Relaxed point defects in Lu4Zr3O12 (P-1)

Each is one defect in a periodic cell, named by the atoms that it adds and removes. Nearby atoms may have rearranged, and its site needn't be the most stable one. Unless it was free, the lattice is the bulk crystal's, which may come from another functional.

One O vacancy (Lu16O47Zr12, charge +1, atomic moments summing to 0.4 μB), loosely relaxed in r2SCAN:
75
Lattice="7.2976 -6.2011 0.0135 7.2701 1.2657 -6.2237 3.2008 11.1422 6.2092" pbc="T T T"
O 13.906 -3.097 -5.586
Lu 11.676 -3.265 -5.383
O 10.149 -1.563 -5.08
Zr 14.521 -1.453 -4.463
O 7.554 0.358 -4.291
Zr 8.302 -1.61 -4.17
Lu 11.393 -0.06 -3.811
O 12.587 -1.931 -3.571
O 11.301 -4.308 -3.516
O 10.32 1.862 -3.535
O 8.339 5.482 -2.772
O 9.515 -0.579 -2.68
O 8.364 -2.978 -2.578
O 13.6 3.183 -2.621
Lu 8.441 1.33 -2.452
Lu 9.432 -4.886 -2.403
Lu 14.688 1.313 -2.405
O 6.06 0.976 -1.978
Zr 5.196 2.883 -2.028
Zr 11.509 2.853 -1.997
O 12.264 0.874 -1.93
O 11.199 7.077 -1.931
O 9.606 2.839 -1.158
O 10.709 -3.371 -1.099
O 15.946 2.812 -1.1
Lu 9.179 -1.675 -0.832
O 5.921 4.358 -0.781
Lu 14.384 4.488 -0.826
Lu 8.135 4.555 -0.809
O 12.135 4.332 -0.656
O 6.953 -1.939 -0.434
O 1.964 0.497 -0.358
O 8.241 0.483 -0.41
O 13.467 6.71 -0.384
O 7.215 6.712 -0.349
Zr 6.254 0.068 -0.011
Zr 5.241 6.203 -0.012
Zr 11.51 6.206 0.006
Zr 10.474 12.374 -0.014
O 4.313 -0.509 0.329
O 10.581 -0.512 0.393
O 9.533 5.707 0.376
O 15.794 5.686 0.38
O 5.61 1.902 0.646
O 11.869 1.885 0.617
O 10.865 8.062 0.724
Lu 9.632 1.692 0.829
Lu 3.374 1.695 0.852
Lu 8.624 7.912 0.858
O 1.874 3.375 1.082
O 8.083 3.374 1.106
O 7.068 9.569 1.111
O 6.495 -0.763 1.921
O 5.518 5.29 1.921
O 11.765 5.303 1.942
Zr 12.518 3.332 2.016
Zr 6.267 3.325 2.064
Lu 3.06 4.845 2.424
Lu 9.344 4.865 2.426
Lu 8.287 11.079 2.412
O 10.421 2.98 2.625
O 9.273 0.579 2.682
O 4.167 2.99 2.675
O 8.292 6.818 2.716
O 9.401 9.231 2.729
O 7.478 4.314 3.544
O 5.3 8.121 3.543
O 6.428 10.528 3.526
Lu 6.409 6.266 3.788
Zr 3.195 7.79 4.168
Zr 9.483 7.782 4.236
O 10.245 5.816 4.279
O 7.64 7.77 5.119
Lu 6.076 9.424 5.372
O 3.839 9.249 5.527

One Lu vacancy (Lu15O48Zr12, charge -3), relaxed in r2SCAN:
75
Lattice="7.2976 -6.2011 0.0135 7.2701 1.2657 -6.2237 3.2008 11.1422 6.2092" pbc="T T T"
Zr 7.261 1.254 -6.198
O 13.91 -3.036 -5.597
Lu 11.665 -3.211 -5.382
O 10.078 -1.562 -5.161
O 7.409 0.234 -4.416
Zr 8.318 -1.556 -4.082
Zr 14.545 -1.648 -4.133
Lu 11.344 -0.05 -3.774
O 11.311 -4.334 -3.56
O 12.426 -1.968 -3.592
O 10.509 1.926 -3.548
O 9.586 -0.738 -2.701
O 13.617 3.205 -2.654
O 8.502 5.61 -2.68
O 8.334 -3.052 -2.581
O 7.289 3.252 -2.609
Lu 9.501 -4.854 -2.392
Lu 14.686 1.318 -2.436
Zr 5.281 2.838 -2.031
Zr 11.485 2.836 -2.045
O 5.758 0.836 -1.871
O 12.304 0.862 -1.9
O 11.22 7.103 -1.949
O 10.72 -3.359 -1.103
O 15.965 2.837 -1.111
O 9.825 3.004 -0.976
Lu 8.153 4.41 -0.884
Lu 14.399 4.503 -0.852
Lu 9.109 -1.606 -0.819
O 6.861 -1.856 -0.718
O 5.891 4.288 -0.59
O 12.222 4.35 -0.612
O 1.957 0.527 -0.357
O 7.23 6.724 -0.384
O 13.451 6.752 -0.391
O 8.202 0.375 -0.086
Zr 6.259 0.004 -0.033
Zr 5.278 6.189 -0.006
Zr 11.503 6.214 -0.007
O 15.758 5.755 0.335
O 4.269 -0.539 0.376
O 10.611 -0.514 0.37
O 9.534 5.718 0.358
O 11.941 1.839 0.7
O 5.61 1.86 0.718
O 10.886 8.087 0.694
Lu 3.38 1.713 0.848
Lu 9.642 1.693 0.76
Lu 8.659 7.908 0.828
O 1.816 3.388 1.111
O 8.089 3.372 1.113
O 7.099 9.59 1.09
O 5.536 5.343 1.944
O 11.77 5.349 1.94
O 6.494 -0.953 1.985
Zr 6.243 3.347 2.007
Zr 12.53 3.367 1.98
Lu 3.043 4.885 2.4
Lu 9.331 4.872 2.398
Lu 8.355 11.079 2.397
O 10.44 3.017 2.581
O 9.299 0.646 2.685
O 4.185 3.088 2.678
O 8.251 6.806 2.666
O 9.376 9.165 2.67
O 7.475 4.329 3.528
O 5.306 8.127 3.512
O 6.418 10.517 3.493
Lu 6.399 6.279 3.788
Zr 3.214 7.821 4.127
Zr 9.477 7.775 4.212
O 10.185 5.789 4.272
O 7.614 7.769 5.089
O 3.829 9.348 5.369
Lu 6.077 9.454 5.361

One Lu vacancy (Lu15O48Zr12, charge -2, atomic moments summing to 0.9 μB), loosely relaxed in r2SCAN:
75
Lattice="7.2976 -6.2011 0.0135 7.2701 1.2657 -6.2237 3.2008 11.1422 6.2092" pbc="T T T"
Zr 7.266 1.267 -6.204
O 13.911 -3.035 -5.593
Lu 11.67 -3.222 -5.375
O 10.09 -1.545 -5.128
O 7.417 0.257 -4.395
Zr 8.265 -1.556 -4.166
Zr 14.551 -1.66 -4.122
Lu 11.419 -0.044 -3.811
O 12.425 -1.964 -3.578
O 11.314 -4.328 -3.548
O 10.457 1.896 -3.531
O 9.588 -0.643 -2.708
O 8.5 5.601 -2.683
O 8.392 -2.964 -2.602
O 7.287 3.235 -2.605
O 13.612 3.197 -2.642
Lu 9.49 -4.845 -2.403
Lu 14.692 1.313 -2.438
Zr 5.29 2.831 -2.019
Zr 11.499 2.832 -1.994
O 5.759 0.828 -1.871
O 12.293 0.855 -1.907
O 11.223 7.102 -1.947
O 10.709 -3.364 -1.085
O 15.961 2.83 -1.113
O 9.818 2.993 -0.977
Lu 8.148 4.418 -0.88
Lu 14.406 4.503 -0.853
Lu 9.102 -1.609 -0.79
O 6.87 -1.858 -0.717
O 5.89 4.283 -0.589
O 12.22 4.347 -0.611
O 1.963 0.527 -0.36
O 7.222 6.71 -0.389
O 13.454 6.752 -0.387
O 8.216 0.377 -0.134
Zr 6.269 0.007 -0.042
Zr 5.271 6.179 -0.001
Zr 11.502 6.209 -0.011
O 15.77 5.752 0.338
O 4.275 -0.529 0.371
O 10.607 -0.523 0.376
O 9.535 5.715 0.36
O 11.935 1.841 0.682
O 5.602 1.851 0.715
O 10.869 8.095 0.675
Lu 3.374 1.711 0.837
Lu 9.639 1.686 0.766
Lu 8.634 7.901 0.823
O 1.817 3.386 1.105
O 8.084 3.367 1.115
O 7.092 9.59 1.09
O 11.77 5.352 1.937
O 6.501 -0.955 1.973
Zr 6.249 3.331 2.016
Zr 12.525 3.365 1.983
O 5.511 5.311 1.954
Lu 3.055 4.872 2.413
Lu 9.334 4.876 2.4
Lu 8.335 11.084 2.401
O 10.438 3.015 2.584
O 9.303 0.628 2.682
O 4.155 3.022 2.676
O 8.252 6.807 2.671
O 9.376 9.172 2.653
O 7.477 4.329 3.528
O 5.306 8.13 3.519
O 6.408 10.528 3.498
Lu 6.397 6.274 3.788
Zr 3.212 7.819 4.126
Zr 9.476 7.794 4.205
O 10.226 5.832 4.262
O 7.623 7.772 5.095
O 3.83 9.339 5.398
Lu 6.078 9.454 5.355

One Zr vacancy (Lu16O48Zr11, charge -4), loosely relaxed in r2SCAN:
75
Lattice="7.2976 -6.2011 0.0135 7.2701 1.2657 -6.2237 3.2008 11.1422 6.2092" pbc="T T T"
Lu 11.674 -3.152 -5.365
O 10.062 -1.544 -5.133
O 7.594 0.397 -4.299
Zr 8.297 -1.604 -4.076
Lu 11.507 -0.054 -3.816
O 11.305 -4.386 -3.605
O 12.319 -1.999 -3.582
O 10.354 1.878 -3.515
O 9.527 -0.652 -2.65
O 8.348 -3.055 -2.58
O 13.652 3.201 -2.586
Lu 9.5 -4.876 -2.407
Lu 14.697 1.232 -2.433
Lu 8.467 1.35 -2.424
O 7.301 3.075 -2.372
O 8.683 5.729 -2.428
Zr 5.281 2.891 -2.101
Zr 11.543 2.84 -1.986
O 5.897 0.831 -1.95
O 12.262 0.876 -1.89
O 11.292 7.13 -1.939
O 10.697 -3.421 -1.153
O 9.726 2.837 -1.083
O 8.679 9.005 -1.089
Lu 8.06 4.467 -0.899
O 6.885 -1.765 -0.812
Lu 14.416 4.484 -0.815
Lu 9.121 -1.733 -0.738
O 5.79 4.407 -0.715
O 12.179 4.342 -0.646
O 8.219 0.548 -0.375
O 13.502 6.7 -0.371
O 1.966 0.512 -0.338
O 7.173 6.745 -0.284
Zr 6.25 0 0.04
Zr 5.228 6.197 0.026
Zr 11.505 6.218 -0.016
O 6.448 -4.319 0.128
O 4.283 -0.558 0.319
O 10.538 -0.417 0.396
O 15.85 5.593 0.399
O 9.55 5.708 0.395
O 11.876 1.918 0.626
O 5.583 1.957 0.643
O 10.909 8.072 0.697
Lu 9.643 1.689 0.821
Lu 3.346 1.773 0.846
Lu 8.662 7.889 0.874
O 2.028 3.414 1.091
O 8.075 3.374 1.117
O 7.058 9.534 1.1
O 5.548 5.289 1.939
O 11.834 5.327 1.889
O 6.375 -0.532 1.975
Zr 12.514 3.352 1.989
Zr 6.253 3.299 2.062
Lu 2.965 4.793 2.425
Lu 9.322 4.867 2.399
Lu 8.303 11.039 2.445
O 10.425 3.01 2.595
O 9.418 9.192 2.624
O 9.278 0.642 2.686
O 4.213 3.017 2.744
O 8.293 6.799 2.738
O 5.279 8.116 3.489
O 6.409 10.496 3.514
O 7.498 4.324 3.567
Lu 6.389 6.268 3.805
Zr 3.196 7.795 4.139
O 10.346 5.703 4.164
Zr 9.492 7.693 4.367
O 7.523 7.815 5.05
O 3.795 9.322 5.412
Lu 6.039 9.448 5.379
Zr 10.482 4.976 6.191

One Zr vacancy (Lu16O48Zr11, charge -3, atomic moments summing to 0.9 μB), loosely relaxed in r2SCAN:
75
Lattice="7.2976 -6.2011 0.0135 7.2701 1.2657 -6.2237 3.2008 11.1422 6.2092" pbc="T T T"
Lu 11.68 -3.161 -5.349
O 10.069 -1.538 -5.123
O 7.59 0.402 -4.298
Zr 8.285 -1.599 -4.092
Lu 11.507 -0.069 -3.812
O 11.281 -4.371 -3.559
O 12.32 -2.002 -3.556
O 10.352 1.87 -3.507
O 8.346 -3.041 -2.58
O 9.516 -0.642 -2.649
O 13.656 3.193 -2.595
Lu 14.7 1.247 -2.467
O 8.688 5.648 -2.545
Lu 9.47 -4.88 -2.398
Lu 8.46 1.352 -2.429
O 7.295 3.084 -2.37
Zr 5.275 2.898 -2.076
Zr 11.548 2.84 -1.973
O 5.895 0.846 -1.941
O 12.264 0.873 -1.892
O 11.275 7.125 -1.93
O 10.664 -3.387 -1.088
O 9.722 2.834 -1.086
O 15.972 2.806 -1.085
Lu 8.058 4.456 -0.885
O 6.887 -1.762 -0.807
Lu 9.103 -1.691 -0.785
Lu 14.422 4.488 -0.815
O 5.8 4.394 -0.686
O 12.187 4.344 -0.65
O 8.225 0.538 -0.373
O 13.502 6.708 -0.369
O 1.954 0.522 -0.328
O 7.207 6.71 -0.346
Zr 6.251 -0.003 0.033
Zr 5.244 6.204 0.012
Zr 11.516 6.219 -0.005
O 6.455 -4.306 0.131
O 4.271 -0.53 0.329
O 10.553 -0.441 0.384
O 15.829 5.619 0.42
O 9.551 5.699 0.36
O 11.882 1.912 0.618
O 5.588 1.951 0.636
O 10.901 8.071 0.699
Lu 9.646 1.689 0.819
Lu 3.388 1.697 0.86
Lu 8.658 7.896 0.865
O 2.038 3.421 1.11
O 8.077 3.371 1.108
O 7.055 9.53 1.099
O 5.527 5.294 1.946
O 11.813 5.322 1.896
O 6.375 -0.545 1.971
Zr 12.513 3.35 1.995
Zr 6.259 3.3 2.06
Lu 3.082 4.848 2.42
Lu 9.33 4.869 2.389
Lu 8.29 11.045 2.457
O 10.419 3.001 2.595
O 9.409 9.197 2.625
O 9.294 0.62 2.683
O 4.217 3.003 2.73
O 8.291 6.795 2.726
O 5.274 8.114 3.494
O 6.396 10.5 3.518
O 7.493 4.323 3.556
Lu 6.397 6.275 3.81
Zr 3.198 7.808 4.149
O 10.335 5.707 4.166
Zr 9.484 7.698 4.362
O 7.525 7.814 5.058
O 3.793 9.322 5.425
Lu 6.037 9.449 5.384
Zr 10.469 4.979 6.199

One interstitial O atom (Lu16O49Zr12, charge -2), loosely relaxed in r2SCAN:
77
Lattice="7.2976 -6.2011 0.0135 7.2701 1.2657 -6.2237 3.2008 11.1422 6.2092" pbc="T T T"
O 13.839 -3.098 -5.539
Lu 11.607 -3.279 -5.404
O 10.128 -1.557 -5.137
O 7.56 0.348 -4.334
Zr 8.289 -1.661 -4.236
Zr 14.46 -1.573 -4.231
Lu 11.357 -0.019 -3.787
O 10.273 1.935 -3.58
O 11.353 -4.32 -3.526
O 12.434 -1.911 -3.511
O 8.202 5.657 -2.763
O 9.503 -0.638 -2.697
O 7.368 3.166 -2.712
O 13.503 3.293 -2.706
O 8.357 -3.014 -2.642
Lu 9.462 -4.872 -2.489
Lu 8.426 1.273 -2.428
Lu 14.574 1.397 -2.413
Zr 11.399 3.103 -2.144
O 6.041 0.848 -1.998
Zr 5.31 2.853 -1.975
O 12.213 0.947 -1.921
O 10.452 4.914 -1.737
O 10.717 -3.354 -1.138
O 9.664 2.582 -1.1
O 15.939 2.863 -1.138
Lu 8.343 4.451 -0.935
Lu 14.407 4.491 -0.859
Lu 9.146 -1.717 -0.816
O 5.984 4.321 -0.659
O 6.881 -1.928 -0.626
O 8.221 0.401 -0.359
O 1.931 0.522 -0.445
O 13.403 6.63 -0.433
O 7.157 6.843 -0.386
O 12.311 4.063 -0.318
Zr 11.389 6.036 -0.191
Zr 7.288 -6.193 0.014
Zr 6.241 -0.026 -0.04
Zr 12.534 0.002 -0.039
O 4.25 -0.479 0.33
O 15.784 5.705 0.341
O 10.574 -0.587 0.398
O 5.657 1.891 0.444
O 9.427 5.77 0.469
Lu 3.391 1.686 0.743
O 10.884 7.998 0.659
Lu 9.679 1.59 0.844
Lu 8.632 7.903 0.819
O 11.893 1.707 0.874
O 8.153 3.344 1.044
O 1.754 3.339 1.11
O 7.156 9.585 1.124
O 6.403 -0.837 1.903
Zr 6.289 3.402 1.867
Zr 12.538 3.39 1.88
O 5.609 5.335 1.89
O 11.723 5.346 1.904
O 4.233 3.003 2.297
Lu 9.311 4.883 2.429
Lu 8.307 11.074 2.381
O 10.416 3.023 2.594
Lu 2.964 4.785 2.557
O 9.238 0.589 2.71
O 8.248 6.86 2.7
O 9.424 9.222 2.654
O 7.462 4.325 3.491
O 5.325 8.219 3.545
O 6.443 10.562 3.482
Lu 6.347 6.299 3.76
Zr 3.215 7.861 4.116
O 4.046 5.998 4.207
Zr 9.451 7.787 4.181
O 10.182 5.823 4.284
O 7.617 7.76 5.113
Lu 6.051 9.443 5.317
O 3.82 9.274 5.535

One interstitial O atom (Lu16O49Zr12, charge -1, atomic moments summing to 0.9 μB), loosely relaxed in r2SCAN:
77
Lattice="7.2976 -6.2011 0.0135 7.2701 1.2657 -6.2237 3.2008 11.1422 6.2092" pbc="T T T"
Zr 14.558 -4.93 -6.209
O 13.841 -3.091 -5.56
Lu 11.608 -3.277 -5.402
O 10.123 -1.556 -5.14
O 7.552 0.35 -4.324
Zr 8.289 -1.653 -4.236
Zr 14.453 -1.571 -4.247
Lu 11.356 -0.019 -3.797
O 10.28 1.942 -3.571
O 11.345 -4.335 -3.528
O 12.424 -1.917 -3.532
O 8.213 5.662 -2.787
O 9.499 -0.621 -2.703
O 7.356 3.184 -2.713
O 13.518 3.294 -2.703
O 8.363 -3.012 -2.65
Lu 9.455 -4.877 -2.474
Lu 8.422 1.296 -2.437
Lu 14.572 1.392 -2.419
Zr 11.432 3.074 -2.144
O 6.035 0.862 -1.992
Zr 5.289 2.855 -1.996
O 12.216 0.965 -1.916
O 10.442 4.924 -1.714
O 10.709 -3.357 -1.136
O 9.666 2.652 -1.092
O 15.934 2.839 -1.136
Lu 8.27 4.512 -0.923
Lu 14.417 4.487 -0.856
Lu 9.144 -1.713 -0.835
O 5.961 4.314 -0.66
O 6.893 -1.914 -0.625
O 8.23 0.437 -0.369
O 1.937 0.514 -0.428
O 13.409 6.629 -0.433
O 7.178 6.779 -0.403
O 12.308 4.061 -0.323
Zr 11.413 6.048 -0.154
Zr 6.239 -0.014 -0.038
Zr 12.531 -0.003 -0.028
O 4.255 -0.481 0.325
O 15.785 5.698 0.347
O 10.566 -0.586 0.405
O 5.646 1.887 0.491
O 9.443 5.762 0.473
O 10.883 8.005 0.63
Lu 3.383 1.694 0.749
Lu 9.663 1.617 0.849
Lu 8.632 7.896 0.818
O 11.885 1.708 0.867
O 8.149 3.359 1.046
O 1.759 3.341 1.102
O 7.15 9.569 1.12
O 6.4 -0.834 1.904
Zr 6.296 3.401 1.877
Zr 12.534 3.383 1.876
O 5.626 5.342 1.878
O 11.727 5.34 1.904
O 4.224 3.023 2.343
Lu 9.328 4.877 2.439
Lu 8.31 11.064 2.385
Lu 2.937 4.794 2.494
O 10.421 3.013 2.617
O 9.421 9.206 2.645
O 9.245 0.591 2.703
O 8.26 6.843 2.699
O 7.472 4.32 3.497
O 6.425 10.539 3.475
O 5.319 8.185 3.564
Lu 6.375 6.287 3.755
Zr 3.212 7.849 4.13
O 4.054 5.944 4.185
Zr 9.46 7.789 4.191
O 10.205 5.826 4.283
O 7.622 7.755 5.109
Lu 6.055 9.438 5.326
O 3.816 9.27 5.534

One interstitial Lu atom (Lu17O48Zr12, charge +3), loosely relaxed in r2SCAN:
77
Lattice="7.2976 -6.2011 0.0135 7.2701 1.2657 -6.2237 3.2008 11.1422 6.2092" pbc="T T T"
Lu 11.579 -3.241 -5.451
O 10.079 -1.515 -5.134
Zr 14.313 -1.47 -4.645
O 7.512 0.289 -4.321
Zr 8.288 -1.661 -4.13
O 12.466 -1.879 -3.756
Lu 11.294 -0.029 -3.844
O 10.195 1.875 -3.663
O 11.323 -4.295 -3.563
O 11.434 4.373 -3.23
Lu 9.39 3.752 -3.124
O 7.345 3.131 -3.011
O 9.512 -0.621 -2.66
O 8.588 5.626 -2.583
Lu 9.444 -4.866 -2.455
O 8.351 -2.993 -2.516
Lu 8.246 1.14 -2.456
O 13.607 3.172 -2.48
Lu 14.781 1.322 -2.393
Zr 5.254 2.918 -2.215
O 12.265 0.802 -1.965
O 6.012 0.954 -1.923
O 11.265 7.211 -1.928
Zr 11.762 2.762 -1.587
O 9.663 2.952 -1.151
O 10.774 -3.362 -1.142
O 15.994 2.811 -1.103
Lu 9.225 -1.729 -0.818
O 5.856 4.358 -0.85
Lu 14.492 4.537 -0.783
Lu 8.016 4.672 -0.629
O 6.973 -1.888 -0.424
O 1.964 0.487 -0.424
O 8.241 0.511 -0.392
O 12.294 4.295 -0.359
O 13.459 6.703 -0.443
O 7.176 6.732 -0.306
Zr 12.506 -0.059 -0.061
Zr 11.506 6.261 0.008
Zr 6.299 0.087 0.05
O 6.51 -4.265 0.348
O 4.329 -0.502 0.278
O 10.562 -0.484 0.38
O 11.829 1.915 0.411
O 9.541 5.74 0.397
O 15.815 5.733 0.416
Lu 3.486 1.557 0.602
Lu 9.578 1.757 0.808
O 5.646 1.869 0.828
O 10.888 8.056 0.751
Lu 8.643 7.93 0.886
O 1.843 3.276 1.125
O 8.029 3.39 1.13
O 7.132 9.565 1.112
Zr 12.533 3.438 1.906
O 5.493 5.276 1.898
O 11.751 5.401 1.938
O 6.538 -0.775 1.952
Zr 6.252 3.312 2.19
Lu 9.358 4.896 2.441
Lu 3.26 5.094 2.433
Lu 8.3 11.048 2.424
O 10.453 3.024 2.504
O 9.291 0.652 2.648
O 8.308 6.818 2.729
O 9.413 9.214 2.77
O 5.294 8.16 3.413
O 6.398 10.555 3.452
O 7.48 4.324 3.552
Lu 6.405 6.325 3.758
Zr 3.218 7.892 4.103
O 10.254 5.77 4.258
Zr 9.472 7.73 4.289
O 7.576 7.808 5.071
Lu 6.062 9.442 5.295
O 3.818 9.314 5.437
Zr 10.496 4.91 6.187

One interstitial Lu atom (Lu17O48Zr12, charge +2, atomic moments summing to 0.8 μB), loosely relaxed in r2SCAN:
77
Lattice="7.2976 -6.2011 0.0135 7.2701 1.2657 -6.2237 3.2008 11.1422 6.2092" pbc="T T T"
Lu 11.605 -3.232 -5.435
O 10.075 -1.523 -5.137
Zr 14.366 -1.502 -4.554
O 7.509 0.303 -4.312
Zr 8.288 -1.649 -4.134
Lu 11.299 -0.036 -3.838
O 12.434 -1.893 -3.719
O 10.187 1.865 -3.667
O 11.331 -4.312 -3.566
Lu 9.388 3.748 -3.124
O 7.322 3.13 -2.915
O 9.505 -0.622 -2.662
O 8.589 5.631 -2.582
Lu 9.453 -4.869 -2.452
O 8.358 -2.997 -2.537
O 13.639 3.186 -2.516
Lu 8.248 1.147 -2.418
Lu 14.775 1.331 -2.398
Zr 5.256 2.911 -2.191
O 12.255 0.809 -1.979
O 6.007 0.92 -1.918
O 11.267 7.194 -1.937
Zr 11.708 2.795 -1.681
O 10.764 -3.378 -1.155
O 15.998 2.819 -1.099
O 9.577 2.909 -1.133
Lu 9.212 -1.731 -0.809
O 5.838 4.367 -0.823
Lu 14.467 4.526 -0.801
Lu 8.006 4.649 -0.644
O 6.973 -1.907 -0.446
O 1.971 0.493 -0.42
O 8.239 0.48 -0.369
O 12.252 4.318 -0.425
O 13.458 6.72 -0.421
O 7.183 6.739 -0.317
Zr 12.509 -0.012 -0.07
Zr 11.504 6.261 0.004
Zr 6.295 0.04 0.058
O 4.322 -0.509 0.292
O 6.55 -4.289 0.414
O 10.565 -0.452 0.357
O 11.831 1.936 0.434
O 9.534 5.738 0.393
O 15.816 5.718 0.394
Lu 3.499 1.581 0.619
O 10.877 8.064 0.743
Lu 9.592 1.758 0.797
O 5.668 1.862 0.799
Lu 8.641 7.93 0.882
O 1.93 3.32 1.108
O 8.039 3.407 1.143
O 7.116 9.567 1.102
Zr 12.519 3.425 1.902
O 5.499 5.309 1.893
O 11.755 5.392 1.933
O 6.549 -0.781 1.967
Zr 6.25 3.319 2.166
Lu 9.35 4.899 2.44
Lu 3.259 5.083 2.394
Lu 8.3 11.051 2.415
O 10.445 3.027 2.525
O 9.299 0.651 2.65
O 8.304 6.826 2.727
O 9.41 9.213 2.765
O 4.184 3.1 2.892
O 5.296 8.161 3.419
O 6.402 10.548 3.455
O 7.471 4.342 3.553
Lu 6.406 6.322 3.767
Zr 3.219 7.88 4.109
O 10.248 5.78 4.264
Zr 9.484 7.747 4.295
O 7.591 7.806 5.082
Lu 6.066 9.444 5.3
O 3.829 9.308 5.442
Zr 10.499 4.91 6.194

One interstitial Zr atom (Lu16O48Zr13, charge +4), loosely relaxed in r2SCAN:
77
Lattice="7.2976 -6.2011 0.0135 7.2701 1.2657 -6.2237 3.2008 11.1422 6.2092" pbc="T T T"
Lu 11.566 -3.263 -5.451
O 10.078 -1.53 -5.117
Zr 14.289 -1.485 -4.665
O 7.492 0.272 -4.314
Zr 8.275 -1.679 -4.133
Lu 11.271 -0.048 -3.832
O 12.472 -1.887 -3.745
O 10.102 1.906 -3.681
O 11.311 -4.301 -3.554
O 11.359 4.327 -3.211
Zr 9.389 3.736 -3.119
O 7.411 3.144 -3.01
O 9.501 -0.623 -2.649
O 8.654 5.561 -2.568
Lu 9.422 -4.88 -2.454
O 8.348 -2.996 -2.512
Lu 8.202 1.1 -2.45
O 13.592 3.151 -2.479
Lu 14.792 1.313 -2.393
Zr 5.223 2.904 -2.2
O 12.227 0.789 -1.964
O 5.999 0.962 -1.91
O 11.271 7.199 -1.92
Zr 11.78 2.755 -1.551
O 9.648 2.981 -1.201
O 10.764 -3.36 -1.133
O 15.984 2.795 -1.106
O 5.86 4.343 -0.856
Lu 9.216 -1.733 -0.818
Lu 14.494 4.526 -0.777
Lu 8.012 4.668 -0.6
O 6.978 -1.898 -0.412
O 1.958 0.464 -0.427
O 8.235 0.506 -0.383
O 13.454 6.685 -0.441
O 12.296 4.282 -0.343
O 7.167 6.718 -0.322
Zr 12.495 -0.081 -0.072
Zr 11.505 6.253 0.021
Zr 6.298 0.08 0.072
O 4.329 -0.521 0.305
O 6.5 -4.284 0.355
O 10.558 -0.508 0.389
O 11.815 1.895 0.417
O 9.538 5.731 0.406
O 15.808 5.721 0.423
Lu 3.485 1.53 0.575
O 10.877 8.046 0.748
Lu 9.576 1.734 0.821
O 5.633 1.854 0.848
Lu 8.635 7.918 0.89
O 8.028 3.362 1.129
O 7.124 9.55 1.117
O 1.852 3.209 1.183
Zr 12.532 3.423 1.923
O 5.491 5.24 1.898
O 11.736 5.383 1.947
O 6.557 -0.788 1.966
Zr 6.27 3.297 2.188
Lu 3.287 5.094 2.447
Lu 8.287 11.033 2.43
O 10.445 3 2.513
Lu 9.369 4.885 2.45
O 9.293 0.623 2.649
O 8.306 6.802 2.733
O 9.404 9.202 2.774
O 5.291 8.144 3.422
O 6.388 10.544 3.46
O 7.482 4.302 3.551
Lu 6.408 6.311 3.766
Zr 3.218 7.883 4.121
O 10.253 5.761 4.264
Zr 9.463 7.722 4.284
O 7.575 7.792 5.079
Lu 6.062 9.423 5.302
O 3.819 9.291 5.458
Zr 10.486 4.888 6.185

One interstitial Zr atom (Lu16O48Zr13, charge +3, atomic moments summing to 0.8 μB), loosely relaxed in r2SCAN:
77
Lattice="7.2976 -6.2011 0.0135 7.2701 1.2657 -6.2237 3.2008 11.1422 6.2092" pbc="T T T"
Lu 11.593 -3.25 -5.434
O 10.071 -1.534 -5.122
Zr 14.359 -1.529 -4.576
O 7.49 0.283 -4.305
Zr 8.275 -1.667 -4.13
Lu 11.271 -0.052 -3.829
O 12.449 -1.89 -3.728
O 10.093 1.893 -3.691
O 11.324 -4.317 -3.558
Zr 9.382 3.729 -3.119
O 7.356 3.131 -2.928
O 9.493 -0.62 -2.65
O 8.665 5.571 -2.557
Lu 9.437 -4.883 -2.453
O 8.352 -3.002 -2.523
O 13.612 3.155 -2.494
Lu 8.206 1.122 -2.416
Lu 14.791 1.318 -2.395
Zr 5.236 2.901 -2.192
O 12.214 0.815 -1.978
O 5.992 0.927 -1.901
O 11.274 7.184 -1.93
Zr 11.708 2.794 -1.64
O 9.565 2.924 -1.158
O 10.762 -3.376 -1.149
O 15.992 2.8 -1.102
Lu 9.213 -1.737 -0.809
O 5.836 4.359 -0.842
Lu 14.471 4.515 -0.789
Lu 7.999 4.637 -0.615
O 6.98 -1.926 -0.413
O 1.968 0.474 -0.423
O 8.231 0.474 -0.363
O 12.255 4.301 -0.403
O 13.454 6.7 -0.42
O 7.173 6.721 -0.333
Zr 12.495 -0.034 -0.08
Zr 11.498 6.256 0.014
Zr 6.296 0.032 0.082
O 4.322 -0.524 0.317
O 6.543 -4.304 0.412
O 10.56 -0.472 0.364
O 11.814 1.924 0.416
O 9.528 5.723 0.404
O 15.81 5.709 0.404
Lu 3.495 1.559 0.594
O 10.867 8.052 0.746
Lu 9.579 1.738 0.812
O 5.656 1.84 0.833
Lu 8.63 7.913 0.887
O 1.938 3.276 1.145
O 8.029 3.377 1.147
O 7.112 9.551 1.107
Zr 12.519 3.413 1.913
O 5.501 5.272 1.888
O 11.742 5.377 1.941
O 6.575 -0.815 1.98
Zr 6.258 3.299 2.18
Lu 3.287 5.085 2.403
Lu 8.291 11.034 2.424
O 10.44 3.004 2.524
Lu 9.357 4.885 2.451
O 9.297 0.623 2.651
O 8.304 6.807 2.735
O 9.402 9.198 2.774
O 4.136 3.073 2.929
O 5.294 8.145 3.421
O 6.392 10.537 3.459
O 7.469 4.317 3.557
Lu 6.405 6.309 3.77
Zr 3.22 7.868 4.115
O 10.248 5.766 4.27
Zr 9.475 7.731 4.296
O 7.586 7.791 5.089
Lu 6.065 9.428 5.306
O 3.828 9.287 5.453
Zr 3.197 11.088 6.182
